Relaxed structures from a DFT study of S substituting for Si at the coincidence interface of C54 TiSi2(001) with Si-terminated 3C-SiC(111)

They can include metastable forms and reference structures, such as a clean host or a free molecule. Learned potentials proposed many of the starting structures, and made any amorphous part.

A periodic cell (SSi63Ti32), relaxed in r2SCAN:
96
Lattice="9.5577 0 0 4.7789 8.228 8.5215 4.7789 -8.228 8.5215" pbc="T T T"
Ti 2.392 -0.001 0.001
Si 3.591 -0.731 2.125
Si 8.36 -0.728 2.133
Si 1.197 0.718 2.133
Si 5.97 0.723 2.126
Ti 3.587 2.047 2.123
Ti 8.365 2.047 2.133
Si 9.473 -2.767 4.163
Si 2.394 -1.284 4.245
Ti 7.161 -4.106 4.252
Ti 11.912 -4.093 4.332
Si 4.764 -2.78 4.272
Si 7.152 -1.325 4.273
Ti 4.779 0.003 4.261
Ti 9.555 -0.007 4.262
Si 2.391 1.335 4.261
Si 7.163 1.331 4.255
Si 4.777 2.78 4.255
Si 9.555 2.776 4.264
Ti 7.163 4.113 4.263
Ti 10.751 -6.101 6.389
Si 3.671 -4.909 6.392
Si 8.275 -4.908 6.386
Si 5.972 -3.389 6.39
S 10.753 -3.357 6.391
Ti 8.411 -2.095 6.382
Ti 13.089 -2.095 6.395
Si 5.972 -0.716 6.389
Si 10.751 -0.647 6.389
Si 3.59 0.726 6.393
Si 8.354 0.727 6.387
Ti 5.972 2.052 6.388
Ti 10.751 2.068 6.389
Si 3.584 3.388 6.387
Si 8.361 3.388 6.391
Si 5.972 4.837 6.39
Si 10.751 4.832 6.39
Ti 8.362 6.167 6.388
Ti 13.139 6.167 6.388
Ti 9.59 -4.094 8.449
Si 9.565 -6.892 8.509
Si 14.337 -6.906 8.526
Si 7.153 -5.456 8.534
Si 11.972 -5.46 8.538
Ti 4.784 -4.105 8.529
Si 7.179 -2.78 8.506
Si 4.791 -1.324 8.507
Si 9.548 -1.283 8.535
Ti 7.165 0.003 8.52
Ti 11.946 -0.007 8.518
Si 4.78 1.332 8.523
Si 9.552 1.335 8.516
Si 7.166 2.78 8.525
Si 11.946 2.776 8.516
Ti 4.781 4.113 8.518
Ti 9.553 4.117 8.527
Si 7.167 5.445 8.521
Si 11.937 5.454 8.512
Si 9.557 6.897 8.522
Si 14.334 6.885 8.521
Ti 11.946 8.223 8.524
Si 12.029 -2.767 8.616
Si 10.748 -4.843 10.638
Si 8.373 -3.398 10.63
Ti 5.978 -2.066 10.643
Si 13.142 -0.728 10.645
Si 10.747 0.717 10.647
Ti 13.136 2.048 10.644
Si 10.749 3.386 10.645
Si 13.112 4.812 10.614
Ti 5.975 6.165 10.647
Si 5.975 -4.842 10.654
Si 13.169 -3.416 10.688
Ti 10.747 -2.063 10.652
Si 8.354 -0.731 10.653
Si 15.531 0.723 10.653
Ti 8.356 2.047 10.655
Si 15.533 3.385 10.661
Si 8.349 4.829 10.672
Ti 10.744 6.162 10.655
Ti 7.17 -4.11 12.776
Si 9.556 -2.783 12.778
Si 14.344 -2.774 12.787
Si 11.945 -1.342 12.779
Si 16.722 -1.331 12.779
Ti 9.553 -0.002 12.779
Ti 14.335 -0.005 12.778
Si 11.943 1.322 12.773
Si 16.715 1.336 12.79
Si 9.569 2.771 12.767
Si 14.308 2.768 12.764
Si 10.752 -0.73 14.91
Si 15.53 -0.715 14.91
Si 13.144 0.71 14.908
Si 17.916 0.708 14.915
Ti 10.751 2.038 14.91

A periodic cell (C28SSi69Ti21), relaxed in r2SCAN with the first 23 atoms held:
119
Lattice="7.1153 4.1324 0 -7.1577 4.1324 0 -0.29 -1.2874 25.1803" pbc="T T T"
Si -1.06 2.913 21.237
Si 0.956 5.28 21.221
Si -0.024 -0.039 21.256
Si 2.013 2.316 21.264
Si -4.133 3.515 21.3
Si 4.022 4.667 21.301
Si -2.12 5.855 21.264
C 3.356 1.147 21.791
C 0.277 1.771 21.862
C -2.76 2.281 21.937
C -5.852 2.922 21.937
C 5.426 3.492 21.93
C 2.333 4.121 21.936
C -0.731 4.649 21.858
Ti -1.344 1.059 23.666
Si -1.376 4.418 23.725
Si 1.046 -0.406 23.824
Si 0.933 2.021 23.757
Si 5.71 2.688 23.832
Si -3.173 2.805 23.844
Si 2.775 3.618 23.831
Ti 0.907 5.341 23.764
Ti 3.352 1.139 23.972
Ti 0.08 4.52 0.618
Si -2.307 3.025 0.74
Ti -4.593 4.491 0.737
Ti 4.76 4.535 0.734
Si 2.497 5.989 0.749
Si 0.134 1.78 0.769
Si 0.022 7.258 0.794
Si 2.406 3.094 0.888
Si -2.258 5.943 0.886
Ti 0.113 0.392 2.908
Si -2.22 1.771 2.907
Si 2.505 1.754 2.913
Si -4.709 3.133 2.906
Si 0.051 3.142 2.853
Si 4.837 3.162 2.915
Ti -2.288 4.492 2.901
Ti 2.46 4.552 2.909
Si 0.121 5.902 2.861
Si -1.095 1.078 5.015
Ti -3.448 2.499 5.03
Ti 1.296 2.478 5.013
Si -5.796 3.867 5.024
Si -1.038 3.91 5.01
Si 3.689 3.857 5.025
Si -3.491 5.228 5.041
Si 1.252 5.221 5.035
Ti -1.087 6.615 5.019
Ti -1.086 2.507 7.087
Si 1.353 3.87 7.124
Si 6.12 3.899 7.145
Si 3.683 5.22 7.111
Si 1.305 1.055 7.155
Ti 3.704 2.495 7.186
Si -3.463 3.913 7.185
Si -1.158 5.24 7.167
Ti 1.264 6.625 7.178
Si 0.214 1.998 9.098
Si -2.228 3.173 9.225
Ti 0.181 4.61 9.242
Ti 4.915 4.592 9.24
Si 2.59 5.889 9.165
Si 2.49 3.172 9.341
Si -2.224 6.036 9.401
Si -0.012 7.261 9.401
Ti -4.674 4.548 9.499
Si 0.273 0.728 11.069
Si -2.185 1.769 11.376
Si 0.188 3.271 11.377
Ti -2.211 4.44 11.371
Ti 2.479 4.66 11.419
Si 3.002 2.119 11.499
Si 0.062 5.725 11.514
S -4.237 3.044 11.689
Ti 5.367 3.376 11.814
Si -0.005 -0.076 13.69
Si 2.04 2.264 13.689
Si -1.08 2.931 13.677
Si 4.031 4.693 13.729
Si -2.134 5.709 13.727
Si 0.919 5.259 13.765
Si -4.135 3.452 13.868
C 0.296 1.708 14.286
C 5.378 3.438 14.259
C 2.32 4.066 14.317
C -2.754 2.301 14.409
C -5.835 2.885 14.394
C -0.728 4.645 14.436
C -3.82 5.21 14.44
Si 0.299 1.709 16.214
Si 5.384 3.468 16.2
Si 2.321 4.073 16.233
Si -2.759 2.298 16.279
Si -5.836 2.893 16.275
Si -0.742 4.653 16.288
Si -3.805 5.242 16.295
C -1.396 1.103 16.84
C 3.691 2.898 16.85
C 1.65 0.531 16.885
C -4.465 1.703 16.874
C 0.628 3.473 16.861
C -2.44 4.067 16.905
C -0.418 6.438 16.866
Si -1.398 1.116 18.744
Si 0.625 3.476 18.746
Si 1.661 0.541 18.771
Si -4.454 1.712 18.762
Si 3.693 2.903 18.754
Si -2.444 4.077 18.778
Si -0.418 6.452 18.752
C -0.035 -0.046 19.376
C 1.987 2.326 19.367
C -1.084 2.887 19.357
C -4.14 3.47 19.393
C 4.027 4.663 19.394
C 0.954 5.26 19.36
C -2.097 5.861 19.37

A periodic cell (C28SSi69Ti21), relaxed in r2SCAN with the first 23 atoms held:
119
Lattice="7.1153 4.1324 0 -7.1577 4.1324 0 -0.29 -1.2874 25.1803" pbc="T T T"
Si -1.06 2.913 21.237
Si 0.956 5.28 21.221
Si -0.024 -0.039 21.256
Si 2.013 2.316 21.264
Si -4.133 3.515 21.3
Si 4.022 4.667 21.301
Si -2.12 5.855 21.264
C 3.356 1.147 21.791
C 0.277 1.771 21.862
C -2.76 2.281 21.937
C -5.852 2.922 21.937
C 5.426 3.492 21.93
C 2.333 4.121 21.936
C -0.731 4.649 21.858
Ti -1.344 1.059 23.666
Si -1.376 4.418 23.725
Si 1.046 -0.406 23.824
Si 0.933 2.021 23.757
Si 5.71 2.688 23.832
Si -3.173 2.805 23.844
Si 2.775 3.618 23.831
Ti 0.907 5.341 23.764
Ti 3.352 1.139 23.972
Ti 0.099 4.521 0.615
Si -2.288 3.026 0.741
Ti -4.576 4.487 0.732
Ti 4.778 4.532 0.737
Si 2.515 5.99 0.745
Si 0.151 1.777 0.765
Si 0.04 7.254 0.795
Si 2.426 3.091 0.887
Si -2.239 5.939 0.884
Si 0.117 3.137 2.848
Ti 0.176 0.389 2.903
Si 2.568 1.745 2.905
Si -2.16 1.767 2.903
Si -4.642 3.128 2.906
Si 4.9 3.154 2.916
Ti -2.223 4.486 2.901
Ti 2.528 4.545 2.904
Si 0.187 5.895 2.853
Si -1.02 1.079 5.012
Ti -3.379 2.479 5.034
Ti 1.369 2.468 5.004
Si -5.735 3.853 5.009
Si -0.965 3.886 5.013
Si 3.764 3.855 5.03
Si -3.418 5.22 5.032
Si 1.321 5.196 5.019
Ti -1.014 6.595 5.011
Si 1.42 1.046 7.131
Ti -0.966 2.487 7.112
Si 1.47 3.866 7.12
Si 6.208 3.886 7.11
Si 3.784 5.206 7.149
Ti 1.419 6.588 7.129
Ti 3.805 2.482 7.178
Si -3.334 3.903 7.162
Si -1.043 5.214 7.161
Si 0.364 1.898 9.116
Si -2.212 3.135 9.246
Si 0.106 7.187 9.171
Si 2.607 3.167 9.333
Ti 0.279 4.574 9.263
Ti 5.062 4.593 9.286
Si 2.689 5.931 9.266
Ti -4.555 4.565 9.385
Si -2.112 6.037 9.395
Si 0.429 0.411 10.976
S 0.211 3.548 11.416
Ti -2.043 4.456 11.374
Si -2.303 1.777 11.492
Si 3.096 2.043 11.477
Si -4.319 3.1 11.497
Ti 2.492 4.583 11.5
Si 0.257 5.97 11.474
Ti 5.385 3.4 11.877
Si -0.051 -0.051 13.734
Si 2.008 2.27 13.674
Si -1.198 2.886 13.698
Si 3.997 4.721 13.749
Si -2.182 5.751 13.75
Si -4.196 3.479 13.808
Si 0.883 5.308 13.778
C 0.254 1.738 14.273
C 5.336 3.461 14.294
C 2.274 4.087 14.285
C -5.887 2.91 14.429
C -0.776 4.64 14.389
C -3.859 5.24 14.444
C -2.833 2.311 14.453
Si 0.268 1.727 16.211
Si 5.352 3.484 16.216
Si 2.289 4.087 16.226
Si -2.806 2.311 16.296
Si -5.87 2.907 16.289
Si -0.776 4.661 16.268
Si -3.839 5.26 16.293
C -1.425 1.12 16.848
C 1.619 0.548 16.887
C -4.503 1.711 16.886
C 3.657 2.916 16.855
C 0.598 3.489 16.852
C -2.471 4.083 16.902
C -0.453 6.443 16.869
Si -1.415 1.125 18.747
Si 0.606 3.486 18.743
Si 1.643 0.551 18.772
Si -4.475 1.717 18.768
Si 3.672 2.913 18.756
Si -2.461 4.088 18.776
Si -0.438 6.455 18.752
C -0.05 -0.042 19.376
C 1.969 2.335 19.368
C -1.099 2.896 19.357
C -4.156 3.477 19.392
C 4.012 4.671 19.397
C 0.937 5.266 19.364
C -2.115 5.868 19.372

A periodic cell (C28SSi69Ti21), relaxed in r2SCAN with the first 23 atoms held:
119
Lattice="7.1153 4.1324 0 -7.1577 4.1324 0 -0.29 -1.2874 25.1803" pbc="T T T"
Si -1.06 2.913 21.237
Si 0.956 5.28 21.221
Si -0.024 -0.039 21.256
Si 2.013 2.316 21.264
Si -4.133 3.515 21.3
Si 4.022 4.667 21.301
Si -2.12 5.855 21.264
C 3.356 1.147 21.791
C 0.277 1.771 21.862
C -2.76 2.281 21.937
C -5.852 2.922 21.937
C 5.426 3.492 21.93
C 2.333 4.121 21.936
C -0.731 4.649 21.858
Ti -1.344 1.059 23.666
Si -1.376 4.418 23.725
Si 1.046 -0.406 23.824
Si 0.933 2.021 23.757
Si 5.71 2.688 23.832
Si -3.173 2.805 23.844
Si 2.775 3.618 23.831
Ti 0.907 5.341 23.764
Ti 3.352 1.139 23.972
Ti 0.071 4.504 0.621
Si -2.315 3.012 0.742
Ti -4.602 4.476 0.744
Ti 4.753 4.519 0.737
Si 0.128 1.764 0.776
Si 2.489 5.972 0.755
Si 0.012 7.24 0.799
Si 2.399 3.082 0.894
Si -2.264 5.928 0.892
Ti 0.109 0.369 2.915
Si -2.23 1.749 2.91
Si 2.494 1.736 2.924
Si -4.721 3.115 2.919
Si 0.046 3.121 2.861
Si 4.827 3.144 2.922
Ti -2.296 4.472 2.909
Ti 2.45 4.535 2.925
Si 0.117 5.883 2.869
Si -1.106 1.049 5.013
Ti -3.464 2.458 5.037
Ti 1.28 2.453 5.028
Si -5.818 3.817 5.048
Si 3.68 3.831 5.04
Si -1.05 3.865 5.022
Ti -1.106 6.563 5.027
Si -3.509 5.189 5.051
Si 1.231 5.193 5.069
Si 1.298 1.028 7.14
Ti -1.088 2.454 7.103
Si 6.076 3.855 7.115
Si 3.606 5.192 7.131
Ti 3.694 2.455 7.194
Si 1.302 3.841 7.18
Si -3.442 3.855 7.184
Si -1.136 5.176 7.203
Ti 1.24 6.586 7.251
Si 0.163 1.755 9.141
Si -2.288 3.055 9.246
Ti 4.808 4.503 9.202
Si 2.439 3.085 9.347
Si 2.564 5.881 9.328
Ti -4.636 4.502 9.393
Ti 0.138 4.479 9.392
Si -2.22 5.959 9.361
Si -0.061 7.465 9.356
Si 0.698 0.453 11.335
Si -2.367 1.609 11.369
Si 3.233 1.988 11.391
Si 0.165 2.824 11.378
Ti -2.026 4.378 11.38
Si -4.291 3.04 11.511
Ti 2.421 4.434 11.553
Ti 5.559 3.288 11.722
S 0.103 5.582 11.658
Si 2.028 2.293 13.635
Si 0.049 -0.035 13.727
Si -1.055 2.932 13.697
Si 4.082 4.726 13.668
Si -2.155 5.737 13.742
Si -4.128 3.472 13.774
Si 0.904 5.303 13.834
C 5.406 3.458 14.241
C 2.332 4.105 14.235
C 0.318 1.737 14.324
C -2.736 2.318 14.387
C -5.827 2.898 14.42
C -0.732 4.665 14.435
C -3.836 5.248 14.414
Si 0.31 1.724 16.23
Si 5.396 3.483 16.193
Si 2.331 4.09 16.203
Si -2.753 2.309 16.256
Si -5.83 2.902 16.286
Si -0.744 4.669 16.291
Si -3.812 5.261 16.272
C -1.39 1.117 16.838
C 3.694 2.916 16.83
C 1.657 0.542 16.889
C -4.457 1.711 16.862
C 0.639 3.493 16.851
C -2.445 4.081 16.889
C -0.416 6.45 16.873
Si -1.396 1.124 18.742
Si 3.694 2.913 18.745
Si 0.631 3.488 18.742
Si 1.667 0.547 18.773
Si -4.448 1.716 18.757
Si -2.445 4.085 18.768
Si -0.418 6.46 18.754
C -0.032 -0.039 19.375
C 1.99 2.334 19.363
C -1.081 2.897 19.35
C -4.137 3.474 19.39
C 4.03 4.669 19.391
C 0.958 5.268 19.358
C -2.099 5.867 19.365

A periodic cell (C28SSi69Ti21), relaxed in r2SCAN with the first 23 atoms held:
119
Lattice="7.1153 4.1324 0 -7.1577 4.1324 0 -0.29 -1.2874 25.1803" pbc="T T T"
Si -1.06 2.913 21.237
Si 0.956 5.28 21.221
Si -0.024 -0.039 21.256
Si 2.013 2.316 21.264
Si -4.133 3.515 21.3
Si 4.022 4.667 21.301
Si -2.12 5.855 21.264
C 3.356 1.147 21.791
C 0.277 1.771 21.862
C -2.76 2.281 21.937
C -5.852 2.922 21.937
C 5.426 3.492 21.93
C 2.333 4.121 21.936
C -0.731 4.649 21.858
Ti -1.344 1.059 23.666
Si -1.376 4.418 23.725
Si 1.046 -0.406 23.824
Si 0.933 2.021 23.757
Si 5.71 2.688 23.832
Si -3.173 2.805 23.844
Si 2.775 3.618 23.831
Ti 0.907 5.341 23.764
Ti 3.352 1.139 23.972
Ti 0.074 4.515 0.615
Si -2.313 3.02 0.738
Ti -4.598 4.487 0.735
Ti 4.754 4.53 0.732
Si 2.491 5.986 0.748
Si 0.129 1.774 0.767
Si 0.017 7.256 0.793
Si 2.401 3.089 0.884
Si -2.263 5.94 0.886
Si 0.042 3.136 2.849
Ti 0.099 0.39 2.906
Si 2.491 1.749 2.905
Si -2.232 1.767 2.905
Si -4.721 3.132 2.903
Si 4.823 3.159 2.913
Ti -2.297 4.485 2.897
Ti 2.448 4.55 2.903
Si 0.102 5.897 2.855
Si -1.112 1.078 5.015
Ti -3.468 2.49 5.028
Ti 1.28 2.47 5.002
Si -5.818 3.862 5.02
Si -1.054 3.884 5.011
Si 3.667 3.867 5.017
Si -3.51 5.213 5.021
Si 1.237 5.225 5.017
Ti -1.107 6.6 5.016
Si 1.271 1.05 7.148
Ti -1.098 2.484 7.115
Ti 3.677 2.484 7.131
Si 1.284 3.879 7.095
Si 6.095 3.892 7.128
Si 3.636 5.232 7.127
Si -3.474 3.905 7.185
Si -1.18 5.212 7.159
Ti 1.244 6.618 7.164
Si 2.44 3.262 9.148
Si 0.224 1.966 9.169
Ti 4.87 4.557 9.233
Si 2.525 5.964 9.239
Si -2.278 3.135 9.259
Ti 0.12 4.57 9.272
Si -2.252 6.013 9.339
Si -0.083 7.201 9.328
Ti -4.688 4.598 9.439
Si 0.256 0.571 11.087
Si -2.458 1.706 11.369
Si -0.016 3.236 11.424
Ti -2.389 4.512 11.382
Ti 2.38 4.517 11.368
Si -4.487 2.981 11.484
Si 0.054 5.746 11.516
S 2.969 2.162 11.673
Ti 5.261 3.318 11.823
Si -0.007 -0.076 13.69
Si -1.039 2.94 13.687
Si 4.041 4.73 13.711
Si 2.07 2.264 13.776
Si -4.129 3.478 13.775
Si 0.922 5.273 13.755
Si -2.089 5.709 13.783
C 0.323 1.7 14.296
C 5.382 3.452 14.266
C 2.335 4.076 14.296
C -2.733 2.325 14.384
C -5.834 2.892 14.392
C -0.701 4.64 14.462
C -3.8 5.225 14.46
Si 0.311 1.703 16.231
Si 5.389 3.474 16.206
Si 2.331 4.076 16.234
Si -2.751 2.308 16.262
Si -5.831 2.897 16.267
Si -0.728 4.654 16.303
Si -3.795 5.243 16.305
C -1.391 1.11 16.84
C 1.66 0.529 16.892
C -4.457 1.707 16.861
C 3.697 2.904 16.856
C 0.641 3.472 16.867
C -2.431 4.069 16.908
C -0.412 6.442 16.871
Si -1.396 1.12 18.745
Si 1.667 0.54 18.776
Si -4.449 1.714 18.757
Si 3.697 2.906 18.757
Si 0.632 3.476 18.751
Si -2.44 4.078 18.779
Si -0.414 6.454 18.753
C -0.032 -0.044 19.376
C 1.992 2.326 19.369
C -1.079 2.889 19.358
C -4.136 3.47 19.393
C 4.029 4.666 19.393
C 0.96 5.262 19.358
C -2.094 5.862 19.371

A periodic cell (C28SSi69Ti21), relaxed in r2SCAN with the first 23 atoms held:
119
Lattice="7.1153 4.1324 0 -7.1577 4.1324 0 -0.29 -1.2874 25.1803" pbc="T T T"
Si -1.06 2.913 21.237
Si 0.956 5.28 21.221
Si -0.024 -0.039 21.256
Si 2.013 2.316 21.264
Si -4.133 3.515 21.3
Si 4.022 4.667 21.301
Si -2.12 5.855 21.264
C 3.356 1.147 21.791
C 0.277 1.771 21.862
C -2.76 2.281 21.937
C -5.852 2.922 21.937
C 5.426 3.492 21.93
C 2.333 4.121 21.936
C -0.731 4.649 21.858
Ti -1.344 1.059 23.666
Si -1.376 4.418 23.725
Si 1.046 -0.406 23.824
Si 0.933 2.021 23.757
Si 5.71 2.688 23.832
Si -3.173 2.805 23.844
Si 2.775 3.618 23.831
Ti 0.907 5.341 23.764
Ti 3.352 1.139 23.972
Ti 0.046 4.495 0.621
Si -2.34 3.004 0.74
Ti -4.622 4.472 0.744
Ti 4.733 4.515 0.735
Si 0.107 1.76 0.778
Si 2.466 5.965 0.757
Si -0.009 7.238 0.798
Si 2.378 3.079 0.89
Si -2.285 5.926 0.895
Ti 0.04 0.368 2.919
Si -2.293 1.747 2.914
Si 2.424 1.734 2.919
Si -4.788 3.112 2.912
Si -0.023 3.119 2.858
Si 4.76 3.142 2.923
Ti -2.361 4.469 2.908
Ti 2.383 4.531 2.922
Si 0.049 5.88 2.873
Si -1.194 1.04 5.023
Ti 1.197 2.441 5.021
Ti -3.545 2.452 5.031
Si -5.892 3.821 5.046
Si 3.597 3.829 5.044
Si -1.137 3.859 5.028
Si -3.593 5.196 5.038
Ti -1.186 6.567 5.033
Si 1.148 5.182 5.059
Ti -1.197 2.444 7.115
Si 3.491 5.195 7.131
Si 1.155 1.022 7.15
Ti 3.564 2.461 7.198
Si 1.189 3.823 7.163
Si -3.597 3.863 7.151
Si 5.962 3.855 7.156
Si -1.275 5.189 7.19
Ti 1.109 6.582 7.233
Si 0.056 1.767 9.205
Si -2.445 3.122 9.162
Ti 4.667 4.521 9.248
Ti -0.032 4.452 9.316
Si 2.351 5.872 9.283
Si 2.284 3.087 9.352
Ti -4.766 4.507 9.372
Si -2.389 5.959 9.392
Si -0.196 7.341 9.438
Si 0.633 0.451 11.356
S -2.5 1.46 11.384
Si 3.022 1.988 11.416
Si 0.063 3.06 11.442
Ti -2.302 4.309 11.383
Si -4.598 3.033 11.462
Ti 2.368 4.491 11.525
Si 0.099 5.668 11.536
Ti 5.402 3.234 11.718
Si 0.093 -0.059 13.707
Si 2.083 2.258 13.678
Si -0.971 2.947 13.711
Si -4.071 3.473 13.745
Si 4.076 4.689 13.735
Si -2.068 5.723 13.723
Si 0.963 5.292 13.779
C 5.45 3.458 14.222
C 0.364 1.716 14.335
C -2.683 2.3 14.345
C 2.368 4.073 14.282
C -5.769 2.894 14.412
C -3.761 5.231 14.421
C -0.676 4.661 14.451
Si 0.347 1.713 16.236
Si -2.716 2.303 16.241
Si 5.428 3.478 16.194
Si 2.36 4.078 16.221
Si -5.789 2.901 16.276
Si -0.704 4.665 16.295
Si -3.767 5.248 16.276
C -1.361 1.112 16.835
C 3.729 2.907 16.836
C 1.694 0.536 16.891
C -4.421 1.707 16.858
C 0.668 3.485 16.863
C -2.407 4.069 16.889
C -0.38 6.448 16.867
Si -1.379 1.121 18.742
Si 3.715 2.907 18.747
Si 0.649 3.483 18.748
Si 1.688 0.544 18.773
Si -4.427 1.715 18.755
Si -2.425 4.078 18.768
Si -0.397 6.458 18.752
C -0.016 -0.041 19.374
C 2.007 2.331 19.365
C -1.065 2.892 19.353
C -4.12 3.471 19.391
C 4.045 4.666 19.392
C 0.976 5.266 19.357
C -2.08 5.862 19.365

A periodic cell (C28SSi69Ti21), relaxed in r2SCAN with the first 23 atoms held:
119
Lattice="7.1153 4.1324 0 -7.1577 4.1324 0 -0.29 -1.2874 25.1803" pbc="T T T"
Si -1.06 2.913 21.237
Si 0.956 5.28 21.221
Si -0.024 -0.039 21.256
Si 2.013 2.316 21.264
Si -4.133 3.515 21.3
Si 4.022 4.667 21.301
Si -2.12 5.855 21.264
C 3.356 1.147 21.791
C 0.277 1.771 21.862
C -2.76 2.281 21.937
C -5.852 2.922 21.937
C 5.426 3.492 21.93
C 2.333 4.121 21.936
C -0.731 4.649 21.858
Ti -1.344 1.059 23.666
Si -1.376 4.418 23.725
Si 1.046 -0.406 23.824
Si 0.933 2.021 23.757
Si 5.71 2.688 23.832
Si -3.173 2.805 23.844
Si 2.775 3.618 23.831
Ti 0.907 5.341 23.764
Ti 3.352 1.139 23.972
Ti 0.056 4.496 0.621
Si -2.331 3.003 0.739
Ti -4.615 4.471 0.746
Ti 4.742 4.516 0.735
Si 0.119 1.757 0.778
Si 2.476 5.966 0.756
Si -0.001 7.241 0.8
Si 2.385 3.082 0.887
Si -2.275 5.925 0.89
Ti 0.068 0.367 2.929
Si -2.263 1.747 2.918
Si 2.447 1.734 2.914
Si -4.752 3.109 2.915
Si 0.004 3.114 2.859
Si 4.789 3.139 2.915
Ti -2.329 4.462 2.902
Ti 2.412 4.528 2.923
Si 0.081 5.877 2.871
Si -1.163 1.043 5.04
Ti -3.511 2.445 5.043
Ti 1.233 2.445 5.022
Si -5.861 3.803 5.048
Si -1.095 3.848 5.034
Si 3.641 3.824 5.033
Si -3.549 5.21 5.005
Ti -1.153 6.565 5.025
Si 1.175 5.175 5.06
Si 1.21 1.003 7.129
Si -3.563 3.901 7.105
Si 3.487 5.139 7.121
Ti -1.179 2.438 7.18
Ti 3.606 2.442 7.184
Si 1.241 3.818 7.168
Si 6.01 3.834 7.157
Si -1.236 5.207 7.153
Ti 1.176 6.574 7.25
Si 0.216 1.736 9.185
S -2.417 3.03 9.177
Ti 4.763 4.579 9.217
Ti -0.052 4.386 9.294
Si 2.328 5.774 9.341
Si 2.348 3.065 9.371
Ti -4.687 4.455 9.396
Si -2.344 6.058 9.377
Si -0.134 7.286 9.441
Ti -2.245 4.292 11.208
Si 0.586 0.497 11.298
Si 3.114 1.949 11.415
Si -2.497 1.562 11.491
Si -4.458 2.966 11.523
Si 0.07 3.021 11.458
Si 0.098 5.623 11.512
Ti 2.349 4.4 11.609
Ti 5.436 3.275 11.735
Si 0.05 -0.063 13.716
Si 2.057 2.282 13.664
Si -1.001 2.931 13.711
Si 4.097 4.722 13.707
Si -2.098 5.735 13.711
Si -4.12 3.476 13.78
Si 0.937 5.302 13.778
C 0.343 1.714 14.329
C 5.423 3.45 14.251
C 2.361 4.097 14.256
C -2.708 2.332 14.38
C -5.808 2.897 14.427
C -0.706 4.659 14.43
C -3.79 5.243 14.407
Si 0.33 1.714 16.234
Si 5.411 3.476 16.199
Si 2.349 4.087 16.207
Si -2.733 2.315 16.259
Si -5.812 2.902 16.285
Si -0.723 4.668 16.285
Si -3.786 5.258 16.27
C -1.375 1.115 16.838
C 3.71 2.913 16.836
C 0.656 3.489 16.85
C 1.679 0.54 16.891
C -4.438 1.711 16.861
C -2.423 4.082 16.892
C -0.398 6.447 16.874
Si -1.387 1.123 18.742
Si 3.704 2.911 18.747
Si 0.641 3.486 18.742
Si 1.679 0.547 18.773
Si -4.437 1.716 18.757
Si -2.433 4.085 18.77
Si -0.407 6.458 18.754
C -0.023 -0.04 19.375
C 1.998 2.333 19.365
C -1.072 2.896 19.351
C -4.127 3.474 19.391
C 4.038 4.668 19.392
C 0.968 5.267 19.358
C -2.089 5.867 19.367

A periodic cell (C28SSi69Ti21), relaxed in r2SCAN with the first 23 atoms held:
119
Lattice="7.1153 4.1324 0 -7.1577 4.1324 0 -0.29 -1.2874 25.1803" pbc="T T T"
Si -1.06 2.913 21.237
Si 0.956 5.28 21.221
Si -0.024 -0.039 21.256
Si 2.013 2.316 21.264
Si -4.133 3.515 21.3
Si 4.022 4.667 21.301
Si -2.12 5.855 21.264
C 3.356 1.147 21.791
C 0.277 1.771 21.862
C -2.76 2.281 21.937
C -5.852 2.922 21.937
C 5.426 3.492 21.93
C 2.333 4.121 21.936
C -0.731 4.649 21.858
Ti -1.344 1.059 23.666
Si -1.376 4.418 23.725
Si 1.046 -0.406 23.824
Si 0.933 2.021 23.757
Si 5.71 2.688 23.832
Si -3.173 2.805 23.844
Si 2.775 3.618 23.831
Ti 0.907 5.341 23.764
Ti 3.352 1.139 23.972
Ti 0.05 4.483 0.617
Si -2.334 2.994 0.738
Ti -4.62 4.461 0.744
Ti 4.736 4.504 0.735
Si 0.113 1.748 0.775
Si 2.47 5.955 0.753
Si -0.005 7.226 0.792
Si 2.382 3.068 0.888
Si -2.281 5.913 0.892
Ti 0.065 0.349 2.912
Si -2.267 1.731 2.913
Si 2.447 1.717 2.919
Si -4.753 3.094 2.91
Si 0.006 3.1 2.856
Si 4.78 3.127 2.917
Ti -2.335 4.451 2.906
Ti 2.412 4.516 2.92
Si 0.076 5.86 2.856
Si -1.164 1.005 5.019
Ti -3.514 2.421 5.035
Ti 1.224 2.413 5.025
Si -5.874 3.757 5.019
Si -1.101 3.833 5.018
Si 3.622 3.798 5.038
Si -3.565 5.163 5.036
Si 1.171 5.165 5.049
Ti -1.159 6.526 5.009
Si 1.248 0.97 7.104
Ti -1.144 2.432 7.121
Si 1.308 3.843 7.126
Si 6.013 3.761 7.094
Si 3.566 5.163 7.138
Ti 3.612 2.416 7.189
Si -3.519 3.843 7.163
Si -1.222 5.157 7.194
Ti 1.181 6.555 7.254
S 0.076 1.773 9.038
Si -2.476 3.075 9.223
Ti 4.871 4.521 9.19
Ti 0.056 4.363 9.287
Si 2.473 5.799 9.339
Si 2.483 3.123 9.352
Ti -4.777 4.467 9.401
Si -2.32 5.93 9.386
Si -0.086 7.14 9.52
Si 0.538 0.488 11.358
Si -2.441 1.621 11.351
Si 3.037 1.93 11.408
Ti -2.246 4.313 11.382
Si -4.445 2.949 11.513
Si 0.027 3.013 11.489
Si 0.062 5.592 11.508
Ti 2.364 4.4 11.603
Ti 5.374 3.281 11.722
Si 0.078 -0.042 13.712
Si 2.054 2.302 13.673
Si -1 2.961 13.739
Si 4.1 4.74 13.686
Si -2.097 5.748 13.725
Si -4.1 3.49 13.779
Si 0.942 5.32 13.776
C 5.434 3.469 14.232
C 0.344 1.736 14.341
C 2.367 4.117 14.257
C -2.702 2.338 14.381
C -5.794 2.913 14.427
C -0.698 4.685 14.449
C -3.792 5.262 14.417
Si 0.331 1.728 16.241
Si 5.414 3.491 16.194
Si 2.352 4.1 16.206
Si -2.732 2.322 16.259
Si -5.806 2.914 16.286
Si -0.719 4.685 16.295
Si -3.786 5.27 16.277
C -1.374 1.125 16.841
C 3.714 2.925 16.835
C 1.68 0.551 16.896
C -4.436 1.721 16.864
C 0.659 3.502 16.856
C -2.422 4.091 16.893
C -0.395 6.463 16.876
Si -1.386 1.129 18.744
Si 3.706 2.918 18.747
Si 0.642 3.494 18.744
Si 1.68 0.554 18.776
Si -4.436 1.722 18.758
Si -2.433 4.091 18.77
Si -0.406 6.467 18.756
C -0.022 -0.033 19.377
C 2 2.34 19.366
C -1.071 2.901 19.352
C -4.126 3.479 19.392
C 4.039 4.674 19.394
C 0.968 5.274 19.36
C -2.088 5.872 19.367
